Relaxed point defects in Ho2SeS2 (C2/c)

Each is one defect in a periodic cell, named by the atoms that it adds and removes. Nearby atoms may have rearranged, and its site needn't be the most stable one. Unless it was free, the lattice is the bulk crystal's, which may come from another functional.

Cl in place of one S atom (ClHo40S39Se20, charge +1), relaxed in r2SCAN+rVV10:
100
Lattice="-2.4443 -3.4516 12.3968 0 -13.8066 0 13.756 3.4516 6.1931" pbc="T T T"
S 3.156 -9.683 1.532
S 3.146 -2.775 1.52
Cl 0.792 -13.175 1.555
S 0.727 -6.226 1.561
Ho 2.839 -5.118 2.794
Ho 2.955 -11.965 2.868
Ho 4.931 -8.647 3.398
Ho 4.922 -1.791 3.4
S 1.034 -11.058 4.61
S 7.045 -7.578 4.633
Se 2.825 -7.325 4.643
S 1.038 -4.128 4.627
Se 8.812 -3.864 4.637
S 7.025 -0.664 4.616
Se 2.813 -0.411 4.617
S 4.616 -10.99 4.699
Se 8.839 -10.768 4.655
S 4.607 -4.127 4.665
Ho 12.64 -8.64 5.797
Ho 6.746 -12.138 5.893
Ho 0.74 -8.698 5.878
Ho 6.728 -5.229 5.888
Ho 0.743 -1.79 5.889
Ho 12.691 -1.811 5.883
Ho 2.8 -12.044 6.531
Ho 8.791 -8.578 6.515
Ho 2.809 -5.127 6.504
Ho 8.787 -1.67 6.492
Se 0.705 -13.395 7.748
S 4.93 -13.139 7.715
S -1.064 -9.707 7.709
S 10.982 -9.689 7.701
Se 0.71 -6.495 7.735
S 4.93 -6.23 7.721
Se 6.707 -3.032 7.742
S -1.067 -2.765 7.72
S 10.909 -2.774 7.722
Se 12.707 0.419 7.735
Se 6.714 -9.937 7.751
S 2.511 -9.686 7.752
Se 12.734 -6.535 7.75
S 8.502 -6.231 7.761
S 2.507 -2.78 7.762
S 8.494 0.67 7.763
Ho -1.368 -5.106 8.949
Ho -1.381 -12.035 8.997
Ho 4.621 -8.566 8.986
Ho 10.61 -5.11 8.971
Ho 4.621 -1.671 8.988
Ho 10.609 1.775 8.978
Ho 6.69 -12.143 9.603
Ho 0.713 -8.711 9.582
Ho 6.696 -5.234 9.598
Ho 0.712 -1.795 9.6
Ho 12.687 -1.792 9.601
Ho 12.594 -8.643 9.668
S 2.816 -14.484 10.822
S 8.815 -11.021 10.805
S 12.394 -11.027 10.834
Se 4.602 -10.774 10.842
S 2.805 -7.579 10.816
Se -1.424 -7.361 10.791
Se 10.552 -7.314 10.843
S 8.819 -4.123 10.812
S 12.38 -4.144 10.848
Se 4.607 -3.872 10.845
Se 10.602 -0.418 10.839
Se -1.375 -14.254 10.878
S 0.392 -11.04 10.863
S 6.375 -7.573 10.864
S 0.382 -4.141 10.867
S 6.381 -0.673 10.866
Ho 2.518 -12.141 12.08
Ho 8.47 -8.7 12.09
Ho 2.52 -5.237 12.079
Ho 8.502 -1.778 12.078
Ho -1.401 -5.267 12.606
Ho -1.398 -12.019 12.706
Ho 10.572 -12.017 12.685
Ho 4.571 -8.569 12.695
Ho 10.577 -5.108 12.704
Ho 4.583 -1.672 12.698
Se 8.493 -13.379 13.943
Se 2.477 -9.931 13.931
S 6.683 -9.684 13.919
Se 8.472 -6.471 13.924
Se 2.469 -3.031 13.931
S 6.704 -2.767 13.921
S 4.27 -13.139 13.969
S 10.262 -9.681 13.957
S 4.272 -6.227 13.96
S 10.269 -2.771 13.957
Ho 6.384 -12.031 15.175
Ho 6.387 -5.108 15.179
Ho 8.452 -8.656 15.772
Ho 8.47 -1.784 15.796
S 10.573 -7.602 17.028
S 10.595 -0.663 17.027
S 8.13 -10.994 17.054
S 8.152 -4.123 17.059

Cl in place of one S atom (ClHo20S19Se10, atomic moments summing to 0.6 μB), relaxed in HSE06:
50
Lattice="-4.2177 6.9033 6.1995 5.9912 10.3549 -0.0021 -7.7647 6.9033 -6.1953" pbc="T T T"
Cl -6.969 7.568 -4.669
S -4.623 11.05 -4.656
Se -2.824 14.235 -4.66
Ho -4.924 15.592 -3.402
Ho -4.818 8.781 -3.279
Ho -2.844 5.139 -2.847
Ho -2.825 12.043 -2.794
Ho -2.908 18.96 -2.741
Se -4.958 6.5 -1.599
S -6.747 9.65 -1.553
S -0.711 13.122 -1.55
Se -4.932 13.407 -1.553
S -6.712 16.565 -1.561
Se -5.016 20.263 -1.613
S -0.751 6.204 -1.544
S -3.138 9.731 -1.493
Se 1.084 9.957 -1.535
S -9.16 13.114 -1.531
S 2.799 13.173 -1.518
S -3.143 16.587 -1.54
Ho -1.123 1.71 -0.403
Ho -1.033 8.585 -0.305
Ho -7.038 12.018 -0.311
Ho -1.021 15.48 -0.307
Ho -7.082 18.894 -0.289
Ho -4.917 22.347 0.209
Ho 1.035 5.254 0.299
Ho -4.934 8.69 0.307
Ho 1.023 12.129 0.332
Ho -4.947 15.595 0.316
S -2.818 7.581 1.513
S -8.828 11.025 1.527
S 3.223 11.029 1.509
S -5.256 11.054 1.541
Se -7.075 14.247 1.537
S -2.825 14.49 1.53
Se -1.024 3.81 1.561
S 0.737 7.597 1.552
Se -1.05 10.768 1.581
S 0.737 14.507 1.557
Se -1.045 17.671 1.565
S -5.271 17.954 1.558
Ho -3.145 5.282 2.774
Ho -3.162 12.148 2.812
Ho -3.154 19.048 2.796
Ho -1.062 8.544 3.386
Ho -1.057 15.469 3.411
S 1.067 16.581 4.647
Se -3.158 9.922 4.663
S -1.392 13.125 4.664
